Relaxed structures from a DFT study of interstitial Al at the Si core of the basal 90° Shockley partial in SiC (P63mc)

They can include metastable forms and reference structures, such as a clean host or a free molecule. Learned potentials proposed many of the starting structures, and made any amorphous part.

The defect in the perfect supercell (AlC448Si448, charge +1), relaxed in r2SCAN:
897
Lattice="18.6574 -20.1532 -1.5388 18.6574 20.1532 1.5388 0 0 12.3107" pbc="T T T"
Si 17.744 -17.655 0.036
C 17.765 -15.754 -0.001
Si 15.983 -15.112 0.003
Si 21.339 -15.08 0.023
C 15.991 -13.226 0
C 21.327 -13.207 0.005
Si 14.21 -12.593 0.001
Si 19.546 -12.583 0.005
Si 24.881 -12.593 0
C 14.215 -10.7 0
C 19.546 -10.695 0.001
C 24.877 -10.7 0
Si 10.66 -10.077 0.001
Si 15.99 -10.072 0.001
Si 21.324 -10.07 0.001
Si 26.655 -10.076 0
C 10.662 -8.189 0.001
C 15.992 -8.186 0
C 21.323 -8.185 0
C 26.653 -8.188 0
Si 7.11 -7.563 0
Si 12.438 -7.557 0.001
Si 17.768 -7.554 0
Si 23.1 -7.554 0
Si 28.43 -7.558 0
C 7.112 -5.668 0
C 12.44 -5.663 0.001
C 17.769 -5.662 0
C 23.099 -5.661 0
C 28.429 -5.664 0
Si 5.338 -5.05 0.001
Si 10.665 -5.04 0
Si 15.993 -5.037 0
Si 21.323 -5.037 0
Si 26.651 -5.039 0
Si 31.979 -5.044 0.001
C 5.34 -3.16 0.002
C 10.665 -3.152 0
C 15.994 -3.15 0
C 26.651 -3.151 0
C 31.979 -3.152 0.001
C 21.322 -3.15 0
Si 3.569 -2.551 0.017
Si 8.891 -2.522 0
Si 14.218 -2.519 0
Si 19.546 -2.518 0
Si 24.874 -2.519 0
Si 30.2 -2.521 0.001
C 3.589 -0.655 0.04
C 35.485 -0.653 0.005
C 8.891 -0.627 0.001
C 14.218 -0.625 0
C 19.546 -0.624 0
C 24.873 -0.625 0
C 30.199 -0.626 0.001
Si 5.362 -0.002 0.007
Si 10.669 -0.001 0.001
Si 15.995 -0.001 0
Si 21.322 -0.001 0
Si 26.648 -0.001 0
Si 31.969 -0.001 0.002
Si 37.211 -0.082 0.174
C 18.666 -18.266 1.546
C 15.099 -15.738 1.54
C 20.436 -15.732 1.54
Si 18.655 -15.112 1.541
C 13.324 -13.226 1.539
C 18.656 -13.226 1.538
C 23.991 -13.223 1.54
Si 16.878 -12.591 1.54
Si 22.218 -12.581 1.544
C 11.549 -10.701 1.539
C 16.88 -10.699 1.539
C 22.213 -10.693 1.541
Si 13.325 -10.076 1.539
Si 18.656 -10.071 1.54
Si 23.991 -10.072 1.539
C 7.997 -8.191 1.539
C 13.327 -8.188 1.539
C 18.657 -8.186 1.539
C 23.989 -8.186 1.539
C 29.318 -8.19 1.539
Si 9.774 -7.559 1.539
Si 15.103 -7.555 1.539
Si 20.434 -7.553 1.539
Si 25.765 -7.556 1.539
C 9.776 -5.665 1.539
C 15.105 -5.662 1.539
C 20.434 -5.661 1.539
C 25.764 -5.662 1.539
C 31.093 -5.665 1.539
Si 8.001 -5.043 1.539
Si 13.329 -5.039 1.539
Si 18.658 -5.037 1.539
Si 23.987 -5.037 1.539
Si 29.315 -5.041 1.539
C 8.002 -3.154 1.539
C 13.329 -3.151 1.539
C 23.987 -3.15 1.539
C 29.315 -3.152 1.54
C 18.658 -3.15 1.539
Si 6.231 -2.524 1.542
Si 11.555 -2.52 1.539
Si 16.882 -2.518 1.539
Si 22.21 -2.518 1.539
Si 27.537 -2.52 1.539
Si 32.862 -2.522 1.542
C 6.236 -0.627 1.545
C 11.555 -0.626 1.539
C 16.882 -0.625 1.539
C 22.209 -0.624 1.539
C 27.536 -0.625 1.539
C 32.858 -0.626 1.544
Si 8.012 -0.002 1.542
Si 13.332 -0.001 1.539
Si 18.658 -0.001 1.539
Si 23.985 -0.001 1.539
Si 29.31 -0.001 1.54
C 8.006 1.886 1.54
C 13.331 1.887 1.539
C 18.658 1.888 1.539
C 23.985 1.888 1.539
C 29.311 1.888 1.54
C 34.631 1.889 1.537
Si 9.784 2.518 1.54
Si 15.107 2.518 1.539
Si 20.434 2.518 1.539
Si 25.76 2.518 1.539
Si 31.084 2.519 1.542
C 4.446 4.42 1.542
C 9.777 4.413 1.539
C 15.105 4.413 1.539
C 20.434 4.413 1.539
C 25.762 4.413 1.539
C 31.09 4.414 1.54
Si 8.003 5.039 1.54
Si 13.33 5.037 1.539
Si 18.658 5.036 1.539
Si 23.985 5.036 1.539
Si 29.311 5.038 1.54
C 7.998 6.927 1.539
C 13.328 6.925 1.539
C 18.657 6.925 1.539
C 23.987 6.925 1.539
C 29.316 6.926 1.54
Si 11.552 7.556 1.539
Si 16.881 7.554 1.539
Si 22.21 7.554 1.539
Si 27.538 7.557 1.539
C 16.88 9.45 1.539
C 22.211 9.45 1.539
C 11.55 9.451 1.539
C 27.541 9.451 1.539
Si 13.326 10.073 1.539
Si 18.657 10.07 1.539
Si 23.988 10.072 1.539
C 13.325 11.962 1.539
C 18.657 11.962 1.539
C 23.989 11.961 1.538
Si 15.101 12.588 1.54
Si 20.434 12.588 1.539
C 15.1 14.483 1.541
C 20.434 14.487 1.539
Si 18.656 15.103 1.539
C 18.656 17.009 1.54
Si 16.858 17.604 1.539
Si 20.436 -17.624 1.563
C 0.912 -0.654 1.58
Si 2.68 -0.008 1.553
Si 34.627 0 1.556
C 2.685 1.891 1.562
Si 4.473 2.527 1.553
Si 17.768 -17.628 3.078
C 17.765 -15.737 3.078
Si 15.985 -15.11 3.078
Si 21.33 -15.106 3.078
C 15.99 -13.224 3.078
C 21.325 -13.221 3.078
Si 14.211 -12.593 3.078
Si 19.546 -12.591 3.078
Si 24.883 -12.591 3.078
C 14.214 -10.7 3.078
C 19.546 -10.699 3.078
C 24.878 -10.698 3.078
Si 10.66 -10.078 3.078
Si 15.99 -10.074 3.078
Si 21.323 -10.069 3.078
Si 26.656 -10.075 3.078
C 10.662 -8.19 3.078
C 15.992 -8.187 3.078
C 21.322 -8.184 3.078
C 26.653 -8.188 3.078
Si 7.109 -7.561 3.078
Si 12.439 -7.557 3.078
Si 17.768 -7.554 3.078
Si 23.1 -7.554 3.078
Si 28.43 -7.558 3.078
C 7.11 -5.666 3.078
C 12.44 -5.663 3.078
C 17.769 -5.661 3.078
C 23.099 -5.661 3.078
C 28.428 -5.664 3.078
Si 5.335 -5.045 3.078
Si 10.665 -5.04 3.078
Si 15.993 -5.037 3.078
Si 21.322 -5.037 3.078
Si 26.651 -5.039 3.078
Si 31.979 -5.044 3.078
C 5.336 -3.154 3.078
C 10.666 -3.152 3.078
C 15.994 -3.15 3.078
C 26.651 -3.151 3.078
C 31.979 -3.153 3.079
C 21.322 -3.15 3.078
Si 3.562 -2.527 3.081
Si 8.892 -2.522 3.078
Si 14.218 -2.519 3.078
Si 19.546 -2.518 3.078
Si 24.874 -2.519 3.078
Si 30.2 -2.521 3.079
C 3.563 -0.627 3.08
C 8.894 -0.627 3.08
C 14.219 -0.625 3.078
C 19.546 -0.624 3.078
C 24.873 -0.625 3.078
C 30.198 -0.626 3.079
C 35.533 -0.63 3.081
Si 5.344 -0.002 3.082
Si 10.671 -0.001 3.079
Si 15.995 -0.001 3.078
Si 21.321 -0.001 3.078
Si 26.647 -0.001 3.078
Si 31.969 -0.001 3.082
Si 37.306 -0.001 3.093
C 5.345 1.886 3.082
C 10.669 1.887 3.078
C 15.994 1.887 3.078
C 21.321 1.888 3.078
C 26.648 1.887 3.078
C 31.975 1.887 3.08
Si 7.122 2.52 3.079
Si 12.445 2.519 3.078
Si 17.77 2.518 3.078
Si 23.097 2.518 3.078
Si 28.421 2.519 3.079
Si 33.744 2.523 3.081
C 7.113 4.414 3.078
C 12.441 4.413 3.078
C 17.77 4.413 3.078
C 23.098 4.413 3.078
C 28.426 4.414 3.078
Si 5.341 5.043 3.082
Si 10.666 5.037 3.078
Si 15.994 5.036 3.078
Si 21.322 5.036 3.078
Si 26.649 5.037 3.078
Si 31.976 5.04 3.079
C 10.663 6.926 3.078
C 15.992 6.925 3.078
C 21.322 6.925 3.078
C 26.651 6.925 3.078
Si 8.888 7.559 3.078
Si 14.216 7.555 3.078
Si 19.546 7.554 3.078
Si 24.875 7.555 3.078
Si 30.203 7.558 3.078
C 19.546 9.45 3.078
C 8.885 9.452 3.078
C 14.215 9.45 3.078
C 24.876 9.45 3.078
Si 10.662 10.075 3.078
Si 15.992 10.071 3.078
Si 21.323 10.071 3.078
Si 26.653 10.073 3.078
C 15.992 11.961 3.078
C 21.323 11.961 3.078
Si 12.437 12.593 3.078
Si 17.768 12.588 3.078
Si 23.102 12.587 3.078
C 17.767 14.488 3.077
C 23.104 14.483 3.078
Si 15.986 15.103 3.08
Si 21.327 15.093 3.082
C 15.985 16.994 3.082
C 21.328 16.983 3.084
Si 19.557 17.603 3.094
C 18.666 -18.266 4.61
Si 20.436 -17.624 4.592
C 15.099 -15.738 4.615
C 20.436 -15.732 4.615
Si 18.655 -15.112 4.614
C 13.324 -13.226 4.616
C 18.656 -13.226 4.618
C 23.991 -13.223 4.615
Si 16.878 -12.591 4.616
Si 22.218 -12.581 4.612
C 11.549 -10.701 4.617
C 16.88 -10.699 4.617
C 22.213 -10.693 4.615
Si 13.325 -10.075 4.616
Si 18.656 -10.071 4.616
Si 23.991 -10.072 4.616
C 7.997 -8.191 4.617
C 13.327 -8.188 4.617
C 18.657 -8.186 4.616
C 23.989 -8.186 4.617
C 29.318 -8.19 4.617
Si 9.774 -7.559 4.617
Si 15.103 -7.555 4.616
Si 20.434 -7.553 4.616
Si 25.765 -7.556 4.617
C 9.775 -5.664 4.617
C 15.105 -5.662 4.617
C 20.434 -5.661 4.617
C 25.764 -5.662 4.617
C 31.093 -5.665 4.617
Si 8 -5.043 4.617
Si 13.329 -5.039 4.617
Si 18.658 -5.037 4.617
Si 23.987 -5.037 4.617
Si 29.315 -5.041 4.617
C 8.001 -3.153 4.617
C 13.33 -3.151 4.617
C 23.986 -3.15 4.617
C 29.314 -3.152 4.617
C 18.658 -3.15 4.617
Si 6.228 -2.523 4.617
Si 11.555 -2.52 4.617
Si 16.882 -2.518 4.617
Si 22.21 -2.518 4.617
Si 27.537 -2.519 4.617
Si 32.866 -2.523 4.617
C 0.893 -0.628 4.617
C 6.23 -0.628 4.617
C 11.556 -0.625 4.617
C 16.882 -0.625 4.617
C 22.209 -0.624 4.617
C 27.535 -0.625 4.617
C 32.866 -0.626 4.617
Si 2.674 -0.002 4.617
Si 8.008 -0.002 4.617
Si 13.333 -0.001 4.617
Si 18.658 -0.001 4.617
Si 23.985 -0.001 4.617
Si 29.309 -0.001 4.617
Si 34.639 -0.003 4.617
C 2.676 1.886 4.617
C 8.007 1.887 4.617
C 13.331 1.887 4.617
C 18.658 1.888 4.617
C 23.985 1.888 4.617
C 29.31 1.888 4.617
C 34.647 1.888 4.617
Si 4.456 2.515 4.617
Si 9.784 2.518 4.617
Si 15.108 2.518 4.617
Si 20.434 2.518 4.617
Si 25.76 2.518 4.617
Si 31.084 2.518 4.617
C 4.446 4.413 4.616
C 9.778 4.413 4.617
C 15.106 4.413 4.617
C 20.434 4.413 4.617
C 25.762 4.413 4.617
C 31.09 4.413 4.617
Si 8.004 5.039 4.617
Si 13.33 5.036 4.617
Si 18.658 5.035 4.617
Si 23.985 5.036 4.617
Si 29.312 5.038 4.617
C 7.999 6.927 4.617
C 13.328 6.925 4.617
C 18.657 6.925 4.617
C 23.987 6.925 4.617
C 29.316 6.926 4.617
Si 11.552 7.556 4.617
Si 16.881 7.554 4.617
Si 22.21 7.554 4.617
Si 27.539 7.556 4.617
C 16.88 9.449 4.617
C 22.211 9.449 4.616
C 11.55 9.451 4.617
C 27.541 9.451 4.617
Si 13.326 10.073 4.617
Si 18.657 10.07 4.617
Si 23.988 10.071 4.617
C 13.325 11.962 4.617
C 18.657 11.96 4.616
C 23.989 11.961 4.617
Si 15.101 12.589 4.617
Si 20.434 12.586 4.618
C 15.1 14.484 4.618
C 20.433 14.482 4.619
Si 18.655 15.101 4.62
C 18.655 16.992 4.621
Si 16.875 17.625 4.62
Si 17.744 -17.655 6.12
Si 21.339 -15.08 6.132
Si 37.306 -0.001 6.141
C 17.765 -15.754 6.156
Si 15.983 -15.112 6.153
C 15.991 -13.226 6.155
C 21.327 -13.207 6.15
Si 14.21 -12.593 6.155
Si 19.546 -12.583 6.151
Si 24.881 -12.593 6.155
C 14.215 -10.7 6.156
C 19.546 -10.695 6.155
C 24.877 -10.7 6.156
Si 10.66 -10.077 6.155
Si 15.99 -10.072 6.154
Si 21.324 -10.07 6.154
Si 26.655 -10.076 6.155
C 10.662 -8.189 6.155
C 15.992 -8.186 6.155
C 21.323 -8.185 6.155
C 26.653 -8.188 6.155
Si 7.109 -7.561 6.155
Si 12.438 -7.557 6.155
Si 17.768 -7.554 6.155
Si 23.1 -7.554 6.155
Si 28.43 -7.558 6.155
C 7.11 -5.666 6.155
C 12.44 -5.663 6.155
C 17.77 -5.662 6.155
C 23.099 -5.661 6.155
C 28.428 -5.664 6.155
Si 5.335 -5.045 6.155
Si 10.665 -5.04 6.155
Si 15.993 -5.037 6.155
Si 21.323 -5.037 6.155
Si 26.651 -5.039 6.155
Si 31.979 -5.044 6.155
C 5.336 -3.154 6.155
C 10.666 -3.152 6.155
C 15.994 -3.15 6.155
C 26.651 -3.151 6.156
C 31.979 -3.153 6.154
C 21.322 -3.15 6.155
Si 3.562 -2.527 6.152
Si 8.892 -2.521 6.155
Si 14.218 -2.519 6.156
Si 19.546 -2.518 6.155
Si 24.873 -2.519 6.155
Si 30.2 -2.521 6.155
C 3.563 -0.627 6.153
C 8.894 -0.627 6.154
C 14.219 -0.625 6.156
C 19.546 -0.624 6.156
C 24.873 -0.625 6.156
C 30.198 -0.626 6.154
C 35.533 -0.63 6.153
Si 5.344 -0.002 6.151
Si 10.671 -0.001 6.155
Si 15.995 -0.001 6.156
Si 21.321 -0.001 6.155
Si 26.647 -0.001 6.156
Si 31.969 -0.001 6.152
C 5.345 1.887 6.151
C 10.669 1.887 6.155
C 15.994 1.887 6.156
C 21.321 1.888 6.155
C 26.648 1.887 6.155
C 31.975 1.887 6.154
Si 7.122 2.52 6.154
Si 12.445 2.519 6.155
Si 17.77 2.518 6.156
Si 23.097 2.518 6.155
Si 28.421 2.519 6.155
Si 33.744 2.523 6.152
C 7.113 4.414 6.155
C 12.441 4.413 6.155
C 17.77 4.413 6.155
C 23.098 4.413 6.155
C 28.426 4.413 6.155
Si 5.341 5.043 6.151
Si 10.667 5.037 6.155
Si 15.994 5.036 6.155
Si 21.322 5.036 6.155
Si 26.649 5.037 6.155
Si 31.976 5.04 6.155
C 10.663 6.926 6.156
C 15.992 6.925 6.156
C 21.322 6.925 6.155
C 26.651 6.925 6.155
Si 8.888 7.559 6.155
Si 14.216 7.555 6.156
Si 19.545 7.554 6.155
Si 24.875 7.555 6.155
Si 30.203 7.558 6.155
C 14.215 9.45 6.155
C 19.546 9.45 6.155
C 24.876 9.45 6.155
C 8.885 9.452 6.156
Si 10.662 10.075 6.156
Si 15.991 10.07 6.155
Si 21.323 10.07 6.155
Si 26.653 10.074 6.155
C 15.991 11.96 6.155
C 21.324 11.959 6.155
Si 12.437 12.592 6.155
Si 17.767 12.587 6.155
Si 23.101 12.589 6.155
C 17.765 14.482 6.155
C 23.101 14.487 6.155
Si 15.988 15.105 6.155
Si 21.324 15.105 6.155
C 15.988 16.995 6.155
C 21.324 16.998 6.155
Si 19.548 17.628 6.155
Si 20.489 -17.519 7.594
C 18.645 -18.282 7.674
C 15.095 -15.732 7.694
C 20.44 -15.69 7.682
Si 18.646 -15.092 7.681
C 13.322 -13.224 7.694
C 18.655 -13.217 7.691
C 23.989 -13.226 7.695
Si 16.874 -12.583 7.692
Si 22.218 -12.583 7.692
C 11.548 -10.7 7.694
C 16.879 -10.695 7.694
C 22.212 -10.695 7.694
Si 13.323 -10.073 7.693
Si 18.656 -10.07 7.694
Si 23.991 -10.072 7.694
C 7.997 -8.191 7.694
C 13.327 -8.187 7.694
C 18.657 -8.185 7.694
C 23.988 -8.186 7.694
C 29.318 -8.19 7.694
Si 9.774 -7.559 7.694
Si 15.103 -7.555 7.694
Si 20.434 -7.553 7.694
Si 25.765 -7.556 7.694
C 9.776 -5.665 7.694
C 15.105 -5.662 7.694
C 20.434 -5.661 7.694
C 25.764 -5.662 7.694
C 31.093 -5.665 7.694
Si 8.001 -5.043 7.694
Si 13.329 -5.039 7.694
Si 18.658 -5.037 7.694
Si 23.987 -5.037 7.694
Si 29.315 -5.041 7.694
C 8.002 -3.154 7.694
C 13.329 -3.151 7.694
C 23.987 -3.15 7.694
C 29.315 -3.152 7.694
C 18.658 -3.15 7.694
Si 6.231 -2.524 7.691
Si 11.555 -2.52 7.694
Si 16.882 -2.519 7.694
Si 22.21 -2.518 7.694
Si 27.537 -2.52 7.694
Si 32.862 -2.523 7.692
C 0.912 -0.654 7.654
C 6.236 -0.627 7.688
C 11.555 -0.626 7.694
C 16.882 -0.625 7.694
C 22.209 -0.624 7.694
C 27.536 -0.625 7.694
C 32.858 -0.626 7.69
Si 2.68 -0.008 7.681
Si 8.012 -0.002 7.691
Si 13.332 -0.001 7.694
Si 18.658 -0.001 7.694
Si 23.985 -0.001 7.694
Si 29.31 -0.001 7.693
Si 34.627 0 7.678
C 2.685 1.891 7.671
C 8.006 1.886 7.693
C 13.331 1.887 7.694
C 18.658 1.888 7.694
C 23.985 1.888 7.694
C 29.311 1.888 7.693
C 34.631 1.889 7.696
Si 4.473 2.527 7.68
Si 9.784 2.518 7.694
Si 15.107 2.518 7.694
Si 20.434 2.518 7.694
Si 25.76 2.518 7.694
Si 31.084 2.519 7.691
C 4.446 4.42 7.691
C 9.777 4.413 7.694
C 15.105 4.413 7.694
C 20.434 4.413 7.694
C 25.762 4.413 7.694
C 31.09 4.414 7.693
Si 8.003 5.039 7.693
Si 13.33 5.036 7.694
Si 18.658 5.035 7.694
Si 23.985 5.036 7.694
Si 29.311 5.038 7.694
C 7.998 6.927 7.694
C 13.328 6.925 7.694
C 18.657 6.925 7.694
C 23.987 6.925 7.694
C 29.316 6.926 7.694
Si 11.552 7.556 7.694
Si 16.881 7.554 7.694
Si 22.21 7.554 7.694
Si 27.538 7.557 7.694
C 16.88 9.449 7.694
C 22.211 9.449 7.694
C 11.55 9.451 7.695
C 27.541 9.451 7.694
Si 13.326 10.073 7.694
Si 18.657 10.07 7.694
Si 23.988 10.072 7.694
C 13.325 11.962 7.694
C 18.657 11.96 7.695
C 23.989 11.961 7.694
Si 15.101 12.589 7.694
Si 20.434 12.586 7.693
C 15.1 14.484 7.693
C 20.433 14.482 7.692
Si 18.656 15.101 7.691
C 18.655 16.992 7.69
Si 16.875 17.625 7.691
Si 37.211 -0.082 9.06
Al 19.547 -18.899 9.233
Si 17.651 -17.522 9.233
C 17.75 -15.692 9.233
Si 15.957 -15.081 9.233
Si 21.34 -15.091 9.233
C 15.983 -13.207 9.233
C 21.327 -13.216 9.233
Si 14.203 -12.584 9.233
Si 19.546 -12.586 9.233
Si 24.881 -12.592 9.233
C 14.211 -10.694 9.233
C 19.546 -10.697 9.233
C 24.877 -10.7 9.233
Si 10.66 -10.077 9.233
Si 15.989 -10.071 9.233
Si 21.324 -10.07 9.233
Si 26.655 -10.076 9.233
C 10.662 -8.189 9.233
C 15.992 -8.186 9.233
C 21.322 -8.185 9.233
C 26.653 -8.188 9.233
Si 7.11 -7.563 9.233
Si 12.438 -7.557 9.233
Si 17.768 -7.553 9.233
Si 23.1 -7.554 9.233
Si 28.43 -7.558 9.233
C 7.112 -5.668 9.233
C 12.44 -5.663 9.233
C 17.769 -5.661 9.233
C 23.099 -5.662 9.233
C 28.429 -5.664 9.233
Si 5.338 -5.05 9.232
Si 10.665 -5.04 9.233
Si 15.993 -5.037 9.233
Si 21.323 -5.037 9.233
Si 26.651 -5.039 9.233
Si 31.979 -5.044 9.233
C 5.34 -3.16 9.231
C 10.665 -3.152 9.233
C 15.993 -3.15 9.233
C 26.651 -3.151 9.233
C 31.979 -3.152 9.232
C 21.322 -3.15 9.233
Si 3.569 -2.551 9.216
Si 8.891 -2.522 9.233
Si 14.218 -2.519 9.233
Si 19.546 -2.518 9.233
Si 24.874 -2.519 9.233
Si 30.199 -2.521 9.233
C 3.589 -0.655 9.193
C 35.486 -0.653 9.229
C 8.892 -0.627 9.232
C 14.218 -0.625 9.233
C 19.546 -0.624 9.233
C 24.873 -0.625 9.233
C 30.199 -0.626 9.233
Si 5.362 -0.002 9.226
Si 10.669 -0.001 9.233
Si 15.995 -0.001 9.233
Si 21.322 -0.001 9.233
Si 26.648 -0.001 9.233
Si 31.969 -0.001 9.231
C 5.343 1.887 9.222
C 10.667 1.887 9.233
C 15.994 1.887 9.233
C 21.322 1.888 9.233
C 26.648 1.887 9.233
C 31.968 1.887 9.232
Si 7.123 2.522 9.228
Si 12.444 2.518 9.233
Si 17.77 2.518 9.233
Si 23.097 2.518 9.233
Si 28.422 2.519 9.233
Si 33.726 2.53 9.22
C 7.112 4.415 9.233
C 12.441 4.413 9.233
C 17.77 4.413 9.233
C 23.098 4.413 9.233
C 28.426 4.414 9.233
Si 5.339 5.04 9.231
Si 10.666 5.037 9.233
Si 15.993 5.036 9.233
Si 21.322 5.036 9.233
Si 26.649 5.037 9.233
Si 31.97 5.043 9.232
C 10.663 6.926 9.233
C 15.992 6.925 9.233
C 21.322 6.925 9.233
C 26.651 6.925 9.233
Si 8.888 7.559 9.233
Si 14.216 7.555 9.233
Si 19.546 7.554 9.233
Si 24.875 7.555 9.233
Si 30.201 7.56 9.233
C 19.546 9.45 9.233
C 8.885 9.452 9.233
C 14.215 9.45 9.233
C 24.876 9.45 9.233
Si 10.662 10.075 9.233
Si 15.992 10.071 9.233
Si 21.323 10.071 9.233
Si 26.653 10.073 9.233
C 15.992 11.961 9.233
C 21.323 11.961 9.233
Si 12.437 12.593 9.233
Si 17.768 12.588 9.233
Si 23.102 12.587 9.232
C 17.767 14.488 9.233
C 23.104 14.483 9.232
Si 15.986 15.103 9.23
Si 21.327 15.093 9.228
C 15.985 16.994 9.229
C 21.328 16.983 9.226
Si 19.557 17.603 9.217
C 18.645 -18.283 10.793
C 15.095 -15.732 10.772
C 20.44 -15.69 10.784
Si 18.646 -15.092 10.785
C 13.322 -13.224 10.772
C 18.655 -13.217 10.775
C 23.989 -13.226 10.771
Si 16.874 -12.583 10.775
Si 22.218 -12.583 10.774
C 11.548 -10.7 10.772
C 16.879 -10.695 10.772
C 22.212 -10.695 10.772
Si 13.323 -10.073 10.773
Si 18.656 -10.07 10.773
Si 23.991 -10.072 10.772
C 7.998 -8.191 10.772
C 13.326 -8.187 10.773
C 18.657 -8.185 10.772
C 23.988 -8.186 10.772
C 29.318 -8.19 10.772
Si 9.775 -7.56 10.772
Si 15.103 -7.555 10.772
Si 20.434 -7.553 10.772
Si 25.765 -7.556 10.772
C 9.776 -5.665 10.772
C 15.105 -5.662 10.772
C 20.434 -5.661 10.772
C 25.764 -5.662 10.772
C 31.094 -5.665 10.772
Si 8.001 -5.044 10.772
Si 13.328 -5.039 10.772
Si 18.658 -5.037 10.772
Si 23.987 -5.037 10.772
Si 29.315 -5.041 10.772
C 8.002 -3.155 10.772
C 13.329 -3.151 10.772
C 23.987 -3.15 10.772
C 29.315 -3.152 10.772
C 18.658 -3.15 10.772
Si 6.229 -2.527 10.772
Si 11.554 -2.52 10.772
Si 16.882 -2.519 10.772
Si 22.21 -2.518 10.772
Si 27.537 -2.519 10.772
Si 32.861 -2.524 10.772
C 0.894 -0.621 10.772
C 6.23 -0.63 10.772
C 11.554 -0.625 10.772
C 16.882 -0.625 10.772
C 22.21 -0.624 10.772
C 27.537 -0.625 10.772
C 32.862 -0.624 10.772
Si 2.87 -0.088 10.772
Si 8.011 -0.003 10.772
Si 13.332 -0.001 10.772
Si 18.658 -0.001 10.772
Si 23.985 -0.001 10.772
Si 29.311 -0.001 10.772
Si 34.627 -0.006 10.772
C 2.694 1.866 10.772
C 8.002 1.887 10.772
C 13.331 1.887 10.772
C 18.658 1.888 10.772
C 23.985 1.888 10.772
C 29.309 1.888 10.772
C 34.613 1.894 10.772
Si 4.492 2.499 10.772
Si 9.782 2.518 10.772
Si 15.107 2.518 10.772
Si 20.434 2.518 10.772
Si 25.76 2.518 10.772
Si 31.081 2.517 10.772
C 4.443 4.399 10.772
C 9.776 4.413 10.772
C 15.105 4.413 10.772
C 20.434 4.413 10.772
C 25.762 4.413 10.772
C 31.09 4.414 10.772
Si 8.003 5.04 10.772
Si 13.33 5.036 10.772
Si 18.658 5.036 10.772
Si 23.985 5.036 10.772
Si 29.311 5.038 10.772
C 7.998 6.927 10.772
C 13.328 6.925 10.772
C 18.657 6.925 10.772
C 23.987 6.925 10.772
C 29.316 6.926 10.772
Si 11.552 7.556 10.772
Si 16.881 7.554 10.772
Si 22.21 7.554 10.772
Si 27.538 7.557 10.772
C 16.881 9.45 10.772
C 22.211 9.45 10.772
C 11.55 9.451 10.772
C 27.541 9.451 10.772
Si 13.326 10.073 10.772
Si 18.657 10.07 10.772
Si 23.988 10.072 10.772
C 13.325 11.962 10.772
C 18.657 11.962 10.772
C 23.989 11.961 10.772
Si 15.101 12.588 10.771
Si 20.434 12.588 10.772
C 15.1 14.483 10.77
C 20.434 14.487 10.772
Si 18.657 15.103 10.772
C 18.656 17.009 10.771
Si 16.858 17.604 10.772
Si 20.489 -17.518 10.872
C 5.342 1.887 12.322
C 10.667 1.887 12.311
C 15.994 1.887 12.311
C 21.322 1.888 12.311
C 26.648 1.887 12.311
C 31.968 1.887 12.313
Si 7.123 2.522 12.316
Si 12.444 2.518 12.311
Si 17.77 2.518 12.311
Si 23.097 2.518 12.311
Si 28.422 2.519 12.312
Si 33.726 2.53 12.324
C 7.112 4.415 12.311
C 12.441 4.413 12.311
C 17.77 4.413 12.311
C 23.098 4.413 12.311
C 28.426 4.414 12.311
Si 5.339 5.04 12.312
Si 10.666 5.037 12.311
Si 15.993 5.036 12.311
Si 21.322 5.036 12.311
Si 26.649 5.037 12.311
Si 31.97 5.043 12.312
C 10.663 6.926 12.311
C 15.992 6.925 12.311
C 21.322 6.925 12.311
C 26.651 6.925 12.311
Si 8.888 7.559 12.311
Si 14.216 7.555 12.311
Si 19.546 7.554 12.311
Si 24.875 7.555 12.311
Si 30.201 7.56 12.312
C 19.546 9.45 12.311
C 24.877 9.45 12.311
C 8.885 9.452 12.311
C 14.215 9.45 12.311
Si 10.662 10.075 12.311
Si 15.992 10.071 12.311
Si 21.323 10.071 12.311
Si 26.653 10.073 12.311
C 15.991 11.962 12.311
C 21.323 11.962 12.311
Si 12.437 12.593 12.311
Si 17.768 12.588 12.311
Si 23.101 12.589 12.311
C 17.767 14.487 12.311
C 23.101 14.488 12.311
Si 15.984 15.095 12.311
Si 21.325 15.102 12.311
C 15.981 16.985 12.311
C 21.326 17.008 12.311
Si 19.548 17.61 12.311
